Relaxed crystal structures

BaPO3F (P21/c), relaxed in r2SCAN:
{"group": "P2_1/c", "cell": {"a": 9.307, "b": 8.716, "c": 9.178, "beta": 104.63}, "sites": [["Ba", "4e", 0.0263, 0.1768, 0.1905], ["Ba", "4e", 0.4307, 0.6778, 0.7897], ["P", "4e", 0.2221, 0.5715, 0.0321], ["P", "4e", 0.2774, 0.0578, 0.9805], ["O", "4e", 0.114, 0.0932, 0.9164], ["O", "4e", 0.1446, 0.6873, 0.1074], ["O", "4e", 0.164, 0.5666, 0.8624], ["O", "4e", 0.3237, 0.5993, 0.4424], ["O", "4e", 0.3338, 0.1023, 0.1442], ["O", "4e", 0.3895, 0.5723, 0.0853], ["F", "4e", 0.1763, 0.0934, 0.5859], ["F", "4e", 0.3582, 0.1786, 0.8933]]}

RbBaPS4 (Pnma), relaxed in r2SCAN:
{"group": "Pnma", "cell": {"a": 11.713, "b": 6.781, "c": 10.074}, "sites": [["Rb", "4c", 0.0916, 0.25, 0.1573], ["Ba", "4c", 0.1487, 0.25, 0.6074], ["P", "4c", 0.3199, 0.25, 0.8923], ["S", "4c", 0.4133, 0.25, 0.0646], ["S", "4c", 0.4207, 0.25, 0.7259], ["S", "8d", 0.2194, 0.0046, 0.8848]]}

Ba2P2Se6 (P21/c), relaxed in r2SCAN:
{"group": "P2_1/c", "cell": {"a": 7.092, "b": 8.046, "c": 12.476, "beta": 123.68}, "sites": [["Ba", "4e", 0.2061, 0.0968, 0.248], ["P", "4e", 0.1083, 0.6082, 0.0604], ["Se", "4e", 0.1344, 0.2059, 0.9594], ["Se", "4e", 0.2844, 0.6991, 0.9729], ["Se", "4e", 0.328, 0.5138, 0.2563]]}

Ba2P2TeO9 (P-1), relaxed in r2SCAN:
{"group": "P-1", "cell": {"a": 6.955, "b": 7.407, "c": 8.934, "alpha": 76.84, "beta": 80.1, "gamma": 75.66}, "sites": [["Ba", "2i", 0.1027, 0.3834, 0.2434], ["Ba", "2i", 0.3673, 0.8052, 0.4173], ["P", "2i", 0.1381, 0.1213, 0.6463], ["P", "2i", 0.3775, 0.5193, 0.8172], ["Te", "2i", 0.3525, 0.8883, 0.9555], ["O", "2i", 0.0366, 0.7083, 0.3494], ["O", "2i", 0.0687, 0.9352, 0.6745], ["O", "2i", 0.199, 0.5261, 0.94], ["O", "2i", 0.2767, 0.1104, 0.7763], ["O", "2i", 0.2799, 0.149, 0.4942], ["O", "2i", 0.3302, 0.5211, 0.6568], ["O", "2i", 0.3792, 0.0726, 0.0998], ["O", "2i", 0.4476, 0.6544, 0.1439], ["O", "2i", 0.4688, 0.6999, 0.8051]]}

KBaPS4 (Pnma), relaxed in r2SCAN:
{"group": "Pnma", "cell": {"a": 12.025, "b": 6.733, "c": 9.836}, "sites": [["K", "4c", 0.1189, 0.25, 0.169], ["Ba", "4c", 0.143, 0.25, 0.6185], ["P", "4c", 0.3243, 0.25, 0.8981], ["S", "4c", 0.42, 0.25, 0.071], ["S", "4c", 0.4158, 0.25, 0.7225], ["S", "8d", 0.2246, 0.0049, 0.8956]]}

Ba3P6O6N8 (P-3), relaxed in r2SCAN:
{"group": "P-3", "cell": {"a": 7.419, "c": 6.333}, "sites": [["Ba", "1a", 0, 0, 0], ["Ba", "2d", "1/3", "2/3", 0.1146], ["P", "6g", 0.1763, 0.4002, 0.6027], ["O", "6g", 0.0772, 0.3679, 0.8211], ["N", "2d", "1/3", "2/3", 0.5724], ["N", "6g", 0.0229, 0.3283, 0.4019]]}

RbBaPO4 (Pnma), relaxed in r2SCAN:
{"group": "Pnma", "cell": {"a": 7.832, "b": 5.734, "c": 10.082}, "sites": [["Rb", "4c", 0.1562, 0.25, 0.0872], ["Ba", "4c", 0.4946, 0.25, 0.8067], ["P", "4c", 0.2319, 0.25, 0.4158], ["O", "4c", 0.0342, 0.25, 0.4168], ["O", "4c", 0.2994, 0.25, 0.5606], ["O", "8d", 0.2042, 0.5285, 0.8436]]}

BaSr2(PO4)2 (R-3m), relaxed in r2SCAN:
{"group": "R-3m", "cell": {"a": 5.448, "c": 20.258}, "sites": [["Ba", "3a", 0, 0, 0], ["Sr", "6c", 0, 0, 0.208], ["P", "6c", 0, 0, 0.4101], ["O", "6c", 0, 0, 0.3341], ["O", "18h", 0.1541, 0.8459, 0.5636]]}

Ba3Nb2O2(PO4)4 (P-1), relaxed in r2SCAN:
{"group": "P-1", "cell": {"a": 4.943, "b": 8.986, "c": 9.564, "alpha": 87.42, "beta": 79.97, "gamma": 78.92}, "sites": [["Ba", "1a", 0, 0, 0], ["Ba", "2i", 0.5056, 0.7706, 0.4067], ["Nb", "2i", 0.2339, 0.6162, 0.7714], ["P", "2i", 0.2034, 0.6306, 0.1396], ["P", "2i", 0.3188, 0.1232, 0.2793], ["O", "2i", 0.034, 0.7525, 0.2406], ["O", "2i", 0.0462, 0.1871, 0.2169], ["O", "2i", 0.0652, 0.4902, 0.1396], ["O", "2i", 0.249, 0.0676, 0.4304], ["O", "2i", 0.232, 0.5691, 0.5956], ["O", "2i", 0.2558, 0.6919, 0.9878], ["O", "2i", 0.4677, 0.2608, 0.2865], ["O", "2i", 0.4881, 0.5718, 0.1913], ["O", "2i", 0.4935, 0.0011, 0.1797]]}
